Relaxed structures from a DFT study of an O vacancy in a stack of amorphous Al2O3 between TiN(001) electrodes

They can include metastable forms and reference structures, such as a clean host or a free molecule. Learned potentials proposed many of the starting structures, and made any amorphous part.

A periodic cell (Al68N65O101Ti65), relaxed in HSE06:
299
Lattice="10.79 0 0 0 10.79 0 0.0712 -0.8978 25.9764" pbc="T T T"
Ti 6.314 2.333 0.016
N 8.288 2.715 0.032
Ti 3.835 3.96 0.004
Ti 7.777 4.787 0.011
Ti 1.188 5.729 0.048
N 0.813 7.701 0.042
N 6.679 0.207 0.064
Ti 8.686 0.599 0.102
Ti 2.085 1.416 0.096
Ti 10.239 3.103 0.067
Ti 5.425 6.465 0.092
N 7.448 6.92 0.104
Ti 9.533 7.345 0.086
Ti 2.833 8.138 0.101
Ti 7.147 8.966 0.148
N 9.111 9.353 0.064
Ti 0.34 9.684 0.146
Ti 4.65 10.615 0.122
Ti 4.107 1.889 2.015
Ti 3.31 6.046 2.03
Ti 0.036 1.105 2.12
N 2.072 1.474 2.114
N 6.216 2.306 2.079
Ti 8.324 2.716 2.131
N 10.364 3.141 2.099
Ti 1.625 3.558 2.08
N 3.729 3.972 2.05
Ti 5.809 4.409 2.103
N 7.87 4.792 2.117
Ti 9.935 5.181 2.12
N 1.23 5.627 2.098
N 5.389 6.459 2.127
Ti 0.833 7.671 2.148
N 2.9 8.109 2.131
Ti 5 8.529 2.124
N 7.051 8.952 2.147
Ti 2.519 10.175 2.084
N 4.559 10.606 2.131
Ti 6.615 0.216 2.155
N 8.723 0.65 2.156
Ti 7.447 6.887 2.158
N 9.534 7.279 2.155
Ti 9.113 9.354 2.196
N 0.424 9.77 2.163
N 6.639 0.23 4.245
N 10.78 1.063 4.222
Ti 2.06 1.442 4.183
N 4.143 1.892 4.193
Ti 6.252 2.328 4.215
N 8.298 2.717 4.217
Ti 10.326 3.146 4.177
N 1.653 3.55 4.194
Ti 3.772 3.94 4.193
N 5.796 4.38 4.199
Ti 7.833 4.766 4.238
N 9.951 5.207 4.204
Ti 1.28 5.66 4.223
N 3.314 6.033 4.206
Ti 5.349 6.431 4.2
N 7.462 6.873 4.241
Ti 2.883 8.143 4.215
N 4.979 8.534 4.198
Ti 0.436 9.749 4.236
N 2.49 10.198 4.203
Ti 4.54 10.64 4.191
Ti 8.725 0.661 4.259
Ti 9.554 7.274 4.272
N 0.817 7.692 4.254
Ti 7.045 8.95 4.27
N 9.117 9.362 4.286
N 4.556 -0.18 6.297
Ti 6.638 0.176 6.337
N 8.711 0.647 6.348
Ti 10.786 1.069 6.327
N 2.068 1.473 6.278
Ti 4.125 1.942 6.336
N 6.213 2.306 6.278
Ti 8.285 2.709 6.335
N 10.373 3.141 6.334
Ti 1.678 3.556 6.298
N 3.723 3.962 6.256
Ti 5.747 4.386 6.282
N 7.877 4.801 6.309
Ti 10.008 5.222 6.295
N 1.237 5.625 6.301
N 5.374 6.45 6.296
N 9.556 7.275 6.343
N 2.891 8.102 6.325
Ti 4.984 8.515 6.295
N 7.045 8.934 6.325
Ti 9.104 9.352 6.35
N 0.404 9.776 6.327
Ti 2.485 10.209 6.335
Ti 3.282 5.974 6.37
Ti 7.482 6.914 6.357
Ti 0.814 7.69 6.37
Ti 4.446 -0.251 8.318
Ti 1.98 1.38 8.303
Ti 6.313 2.389 8.288
Ti 3.803 3.938 8.287
Ti 7.883 4.721 8.311
Ti 1.224 5.663 8.321
Ti 5.382 6.437 8.307
Ti 9.535 7.202 8.338
Ti 6.94 8.943 8.331
Ti 0.488 9.751 8.349
Ti 8.809 0.737 8.37
Ti 10.259 3.206 8.402
N 5.809 4.374 8.409
N 9.948 5.232 8.388
Ti 2.945 8.206 8.38
N 4.976 8.525 8.422
N 6.628 0.228 8.513
N 10.787 1.062 8.47
N 4.143 1.887 8.48
N 8.312 2.716 8.504
N 1.64 3.573 8.467
N 2.461 10.199 8.487
N 3.353 6.024 8.569
N 7.45 6.858 8.573
N 0.806 7.672 8.627
N 9.133 9.339 8.554
O 4.649 -0.057 10.445
Al 6.569 0.374 10.388
O 2.183 1.591 10.428
Al 4.119 1.896 10.402
Al 1.627 3.478 10.396
O 3.51 3.877 10.418
O 6.089 2.229 10.46
O 10.6 3.567 10.478
Al 3.527 5.845 10.48
Al 7.196 6.794 10.466
O 2.806 8.134 10.528
O 7.227 8.784 10.462
Al 9.139 9.31 10.52
O 8.512 0.337 10.576
O 7.864 4.991 10.6
O 5.395 6.399 10.602
O 0.289 9.61 10.579
O 1.563 5.819 10.741
Al 0.922 7.77 10.671
O 9.693 7.497 10.869
Al 1.222 0.228 11.162
Al 6.832 3.637 11.299
Al 3.77 9.386 11.349
Al 9.37 4.341 11.423
O 8.357 2.887 11.921
O 10.724 1.116 12.03
Al 8.914 1.181 12.107
O 6.624 0.038 12.166
O 4.335 1.898 12.215
O 1.657 3.413 12.212
Al 6.857 8.988 12.235
O 2.474 10.301 12.219
O 3.575 6.007 12.3
O 7.266 7.091 12.332
O 5.066 8.612 12.394
Al 1.827 5.902 12.547
Al 5.341 6.456 12.505
O 8.701 9.166 12.517
O 5.962 4.581 12.553
Al 9.18 7.271 12.709
O 0.976 7.524 12.672
O 9.754 5.447 12.815
Al 3.099 2.781 12.982
Al 0.597 2.276 13.131
Al 5.531 0.954 13.181
O 8.884 0.631 13.845
O 2.056 1.609 13.845
O 6.387 2.162 14.037
Al 5.702 3.703 14.049
O 1.475 5.022 14.014
Al 2.694 -0.159 14.093
O 4.51 -0.093 14.096
O 10.127 2.943 14.163
O 3.906 3.658 14.268
O 5.211 7.005 14.273
Al 1.343 8.3 14.254
O 3.013 8.772 14.338
Al 8.582 9.677 14.307
Al 4.812 8.836 14.373
Al 10.588 4.676 14.452
O 9.319 7.992 14.553
O 6.789 9.436 14.557
O 0.855 9.995 14.692
Al 9.107 1.647 15.298
O 6.26 4.737 15.38
Al 2.616 4.098 15.459
O 9.414 5.479 15.527
O 0.901 7.186 15.543
Al 4.939 5.961 15.608
O 3.212 5.681 15.917
O 2.733 0.504 15.981
O 0.926 3.97 16.044
Al 9.978 7.17 16.085
O 8.396 -0.051 16.174
Al 1.029 0.112 16.178
Al 7.945 4.721 16.156
O 8.129 2.887 16.287
O 4.934 9.086 16.298
Al 6.454 10.116 16.261
O 10.603 1.431 16.378
O 5.813 1.042 16.658
Al 4.032 1.368 16.79
O 3.474 3.086 16.873
Al 1.833 6.27 16.925
O 5.176 6.526 17.232
O 9.911 8.654 17.208
Al 0.355 2.898 17.278
Al 6.845 2.269 17.435
O 7.746 5.688 17.546
Al 4.233 8.024 17.531
O 2.475 7.827 17.636
O 1.138 -0.568 17.835
O 0.194 6.576 17.752
Al 8.817 9.919 17.772
O 7.093 9.469 17.863
Al 0.764 8.422 18.097
O 6.019 3.636 18.188
Al 6.195 5.437 18.202
O 1.942 4.985 18.265
O 3.854 0.825 18.45
O 1.53 2.229 18.419
O 10.074 3.789 18.394
Al 2.85 3.508 18.584
Al 2.116 0.594 18.733
O 7.888 1.542 18.77
Al 0.213 5.308 19.075
O 4.824 8.136 19.19
Al 8.922 2.884 19.398
Al 6.345 8.965 19.384
O 9.329 10.004 19.511
O 5.486 5.535 19.811
O 0.502 8.341 19.859
O 9.639 6.185 20.034
O 3.723 3.323 20.127
O 5.755 -0.405 20.192
Al 5.715 3.739 20.217
O 7.783 3.912 20.228
O 7.564 8.057 20.223
Al 4.338 0.84 20.278
Al 7.006 0.831 20.277
O 5.757 1.973 20.268
Al 9.458 8.027 20.263
O 2.525 0.367 20.362
O 10.039 2.004 20.46
Al 4.599 6.907 20.514
O 0.98 4.546 20.582
O 2.859 6.81 20.65
Al 9.693 0.283 20.945
Al 8.698 5.146 21.131
Al 1.728 8.098 21.133
Al 0.263 3.153 21.467
O 8.028 0.322 21.598
Al 1.983 5.558 21.748
O 5.392 7.569 21.913
O 5.454 3.849 22.028
Al 7.301 7.705 22.015
O 9.218 8.177 22.017
O 0.197 0.079 22.055
Al 2.025 0.412 22.061
O 1.743 2.415 22.133
Al 3.705 3.127 22.058
O 9.765 4.159 22.137
O 7.495 5.931 22.109
O 2.401 9.35 22.105
O 3.983 1.198 22.159
O 0.887 6.938 22.168
Al 6.559 4.752 23.125
Al 10.425 7.627 23.214
Al 7.479 -0.311 23.32
O 6.901 8.731 23.435
Al 5.037 7.876 23.733
Al 4.571 0.605 23.798
O 6.293 0.878 23.802
Al 10.765 0.146 23.935
O 2.005 0.349 23.899
O 3.44 3.293 23.867
O 0.942 4.469 23.923
Al 9.813 4.522 23.93
Al 3.511 5.319 23.884
O 5.329 5.762 23.939
O 3.222 7.317 23.942
Al 2.474 9.121 23.918
O 4.336 9.613 23.917
O 10.69 2.027 24.003
Al 1.576 2.774 24.015
O 7.951 4.096 24.007
O 0.544 8.95 24.021
O 9.022 -0.248 24.063
O 9.674 6.317 24.053
N 4.234 0.978 25.704
N 3.354 5.171 25.822
N 1.74 2.624 25.933
N 5.865 3.497 25.913
N 9.976 4.296 25.92
N 5.131 7.695 25.854
N 2.544 9.272 25.915
N 0.075 0.141 25.97

A periodic cell (Al68N65O101Ti65), relaxed in HSE06:
299
Lattice="10.79 0 0 0 10.79 0 0.0712 -0.8978 25.9764" pbc="T T T"
Ti 6.312 2.336 0.014
N 8.291 2.722 0.034
Ti 10.253 3.111 0.049
Ti 3.844 3.967 0
Ti 7.785 4.784 0.004
Ti 1.226 5.716 0.044
N 0.829 7.705 0.017
N 9.112 9.355 0.05
N 6.679 0.219 0.06
Ti 8.685 0.608 0.093
Ti 2.064 1.428 0.116
Ti 5.445 6.481 0.073
N 7.462 6.922 0.109
Ti 9.544 7.344 0.07
Ti 2.855 8.155 0.102
Ti 0.338 9.692 0.141
Ti 4.658 10.643 0.122
Ti 7.143 8.973 0.158
N 3.735 3.977 2.047
Ti 3.324 6.05 1.989
Ti 0.032 1.105 2.121
N 2.073 1.482 2.121
Ti 4.112 1.896 2.057
N 6.224 2.317 2.088
Ti 8.336 2.728 2.131
N 10.369 3.148 2.087
Ti 1.627 3.558 2.06
Ti 5.822 4.409 2.106
N 7.88 4.799 2.11
Ti 9.946 5.192 2.1
N 1.242 5.634 2.079
N 5.4 6.468 2.116
N 9.546 7.283 2.142
Ti 0.844 7.684 2.127
N 2.907 8.123 2.126
Ti 5.002 8.548 2.125
N 7.057 8.959 2.146
Ti 2.52 10.197 2.079
N 4.563 10.622 2.13
Ti 6.621 0.236 2.158
N 8.727 0.657 2.152
Ti 7.461 6.888 2.154
Ti 9.122 9.353 2.187
N 0.428 9.775 2.159
N 6.644 0.235 4.247
N 10.784 1.07 4.219
Ti 2.059 1.457 4.176
N 4.148 1.901 4.2
Ti 6.257 2.336 4.218
N 8.304 2.725 4.213
Ti 10.335 3.157 4.172
N 1.658 3.558 4.19
Ti 3.772 3.958 4.188
N 5.801 4.389 4.196
Ti 7.842 4.774 4.231
N 9.96 5.213 4.192
Ti 1.289 5.664 4.204
N 3.32 6.042 4.193
Ti 5.352 6.439 4.199
N 7.469 6.879 4.235
N 0.824 7.697 4.242
Ti 2.887 8.14 4.207
N 4.984 8.539 4.195
Ti 0.44 9.753 4.23
N 2.494 10.204 4.201
Ti 4.544 10.639 4.193
Ti 8.73 0.669 4.26
Ti 9.566 7.276 4.261
Ti 7.055 8.955 4.266
N 9.124 9.367 4.281
N 4.559 -0.176 6.298
Ti 6.643 0.178 6.337
N 8.717 0.651 6.347
Ti 10.792 1.077 6.32
N 2.072 1.48 6.277
Ti 4.127 1.944 6.323
N 6.218 2.31 6.282
Ti 8.293 2.711 6.328
N 10.377 3.146 6.328
Ti 1.679 3.565 6.302
N 3.727 3.97 6.256
Ti 5.753 4.395 6.275
N 7.882 4.807 6.306
Ti 10.014 5.227 6.288
N 1.241 5.63 6.285
N 5.379 6.456 6.29
N 9.56 7.282 6.336
N 2.896 8.107 6.318
Ti 4.987 8.518 6.286
N 7.051 8.94 6.322
Ti 9.111 9.359 6.348
N 0.409 9.779 6.324
Ti 2.486 10.21 6.341
Ti 3.285 5.984 6.368
Ti 7.487 6.923 6.352
Ti 0.818 7.688 6.364
Ti 4.448 -0.249 8.318
Ti 1.984 1.383 8.303
Ti 6.315 2.393 8.287
Ti 3.808 3.946 8.288
Ti 7.886 4.726 8.309
Ti 1.229 5.668 8.313
Ti 5.384 6.44 8.302
Ti 9.542 7.206 8.334
Ti 6.948 8.944 8.33
Ti 0.491 9.755 8.348
Ti 8.812 0.739 8.368
Ti 10.263 3.211 8.398
N 5.812 4.378 8.404
N 9.952 5.236 8.381
Ti 2.944 8.21 8.375
N 4.979 8.528 8.414
N 6.632 0.231 8.511
N 10.79 1.066 8.465
N 4.145 1.892 8.475
N 8.315 2.722 8.499
N 1.643 3.577 8.462
N 2.463 10.201 8.492
N 3.356 6.028 8.563
N 7.454 6.861 8.572
N 0.808 7.676 8.625
N 9.134 9.341 8.553
O 4.651 -0.059 10.441
Al 6.568 0.37 10.388
O 2.184 1.597 10.426
Al 4.119 1.904 10.4
Al 1.629 3.496 10.392
O 3.515 3.879 10.409
O 6.089 2.23 10.455
O 10.6 3.571 10.474
Al 3.524 5.865 10.477
Al 7.196 6.799 10.468
O 2.812 8.118 10.526
O 7.227 8.786 10.467
Al 9.138 9.31 10.525
O 8.512 0.337 10.576
O 7.864 4.992 10.597
O 5.394 6.404 10.6
O 0.291 9.611 10.577
O 1.564 5.806 10.733
Al 0.918 7.77 10.675
O 9.694 7.498 10.868
Al 1.223 0.233 11.157
Al 6.832 3.637 11.298
Al 3.772 9.381 11.345
Al 9.369 4.342 11.423
O 8.357 2.887 11.919
O 10.723 1.119 12.024
Al 8.911 1.181 12.108
O 6.622 0.038 12.165
O 4.335 1.897 12.212
O 1.661 3.422 12.208
O 2.474 10.297 12.209
O 3.572 6.002 12.297
O 7.265 7.089 12.334
Al 6.857 8.989 12.251
O 5.062 8.609 12.394
O 5.959 4.579 12.55
Al 1.825 5.884 12.545
Al 5.338 6.451 12.505
O 8.705 9.165 12.523
Al 9.18 7.269 12.716
O 0.974 7.509 12.67
O 9.755 5.446 12.815
Al 3.098 2.778 12.98
Al 0.596 2.281 13.123
Al 5.525 0.948 13.181
O 8.881 0.632 13.845
O 2.051 1.605 13.834
O 6.382 2.157 14.033
Al 5.7 3.699 14.045
O 1.476 5.013 14.019
Al 2.682 -0.169 14.084
O 4.5 -0.099 14.094
O 10.129 2.943 14.161
O 3.904 3.653 14.268
O 5.197 6.995 14.272
Al 1.33 8.281 14.26
O 2.998 8.764 14.332
Al 8.586 9.675 14.322
Al 4.797 8.825 14.37
Al 10.589 4.674 14.461
O 6.784 9.424 14.543
O 9.319 7.981 14.56
O 0.836 9.981 14.675
Al 9.11 1.651 15.292
O 6.259 4.733 15.374
Al 2.616 4.083 15.466
O 9.407 5.466 15.53
Al 4.934 5.951 15.611
O 0.893 7.169 15.555
O 3.209 5.663 15.935
O 2.713 0.488 15.968
O 0.924 3.974 16.056
Al 9.97 7.148 16.1
O 8.406 -0.091 16.164
Al 1.007 0.096 16.161
Al 7.936 4.711 16.16
O 8.122 2.876 16.282
O 4.921 9.071 16.294
Al 6.448 10.093 16.256
O 10.599 1.431 16.371
O 5.811 1.022 16.649
Al 4.025 1.347 16.771
O 3.462 3.063 16.869
Al 1.822 6.237 16.945
O 5.181 6.52 17.23
O 9.893 8.609 17.236
Al 0.355 2.893 17.289
Al 6.835 2.259 17.431
O 7.743 5.678 17.549
Al 4.222 8.005 17.533
O 2.468 7.799 17.65
O 1.106 -0.603 17.806
O 0.199 6.544 17.775
O 7.085 9.431 17.849
Al 8.808 9.886 17.776
Al 0.758 8.387 18.119
O 5.997 3.63 18.158
Al 6.191 5.427 18.207
O 1.939 4.955 18.299
O 3.839 0.787 18.42
O 1.529 2.201 18.416
O 10.083 3.773 18.419
Al 2.85 3.478 18.596
Al 2.097 0.555 18.695
O 7.894 1.524 18.75
Al 0.242 5.283 19.131
O 4.8 8.102 19.198
Al 8.923 2.863 19.404
Al 6.339 8.91 19.367
O 9.313 9.978 19.523
O 5.481 5.519 19.817
O 0.512 8.298 19.888
O 9.644 6.171 20.047
O 3.722 3.335 20.132
O 5.77 -0.447 20.152
Al 4.331 0.744 20.232
Al 6.992 0.814 20.238
O 5.727 1.937 20.19
Al 5.685 3.709 20.192
O 7.75 3.898 20.186
O 7.567 8.022 20.208
O 2.498 0.245 20.302
Al 9.463 8.01 20.271
O 10.017 1.976 20.478
Al 4.561 6.87 20.53
O 0.955 4.51 20.666
O 2.848 6.705 20.768
Al 9.663 0.264 20.954
Al 8.656 5.134 21.09
Al 1.738 8.009 21.177
Al 0.223 3.107 21.54
O 7.988 0.354 21.6
O 5.383 7.591 21.9
Al 2.019 0.361 22
O 3.993 1.1 22.02
Al 3.743 3.018 22.038
O 5.463 3.799 22.02
Al 1.798 5.412 22.03
Al 7.292 7.714 22.002
O 9.191 8.186 22.025
O 0.177 0.042 22.05
O 1.752 2.329 22.069
O 9.666 4.113 22.106
O 7.481 5.93 22.092
O 2.382 9.314 22.117
O 0.852 6.923 22.253
Al 6.57 4.725 23.1
Al 10.383 7.657 23.243
Al 7.405 -0.209 23.326
O 6.854 8.816 23.382
O 0.956 4.385 23.621
Al 5.075 8.112 23.668
Al 4.424 0.859 23.828
Al 10.729 0.128 23.914
O 2.014 0.362 23.879
O 6.21 0.973 23.853
O 3.554 2.703 23.857
Al 9.785 4.505 23.882
Al 3.633 5.597 23.851
O 5.418 5.76 23.945
O 3.3 7.427 23.921
Al 2.479 9.198 23.928
O 4.316 9.767 23.939
O 10.688 2.005 23.959
Al 1.621 2.643 23.959
O 7.943 4.081 24.01
O 9.666 6.301 24.042
O 0.518 8.986 24.029
O 8.97 -0.219 24.053
N 3.376 5.17 25.728
N 4.23 0.981 25.843
N 5.146 7.722 25.842
N 1.734 2.646 25.894
N 5.873 3.503 25.922
N 10.016 4.293 25.859
N 2.542 9.287 25.921
N 10.859 0.151 25.958
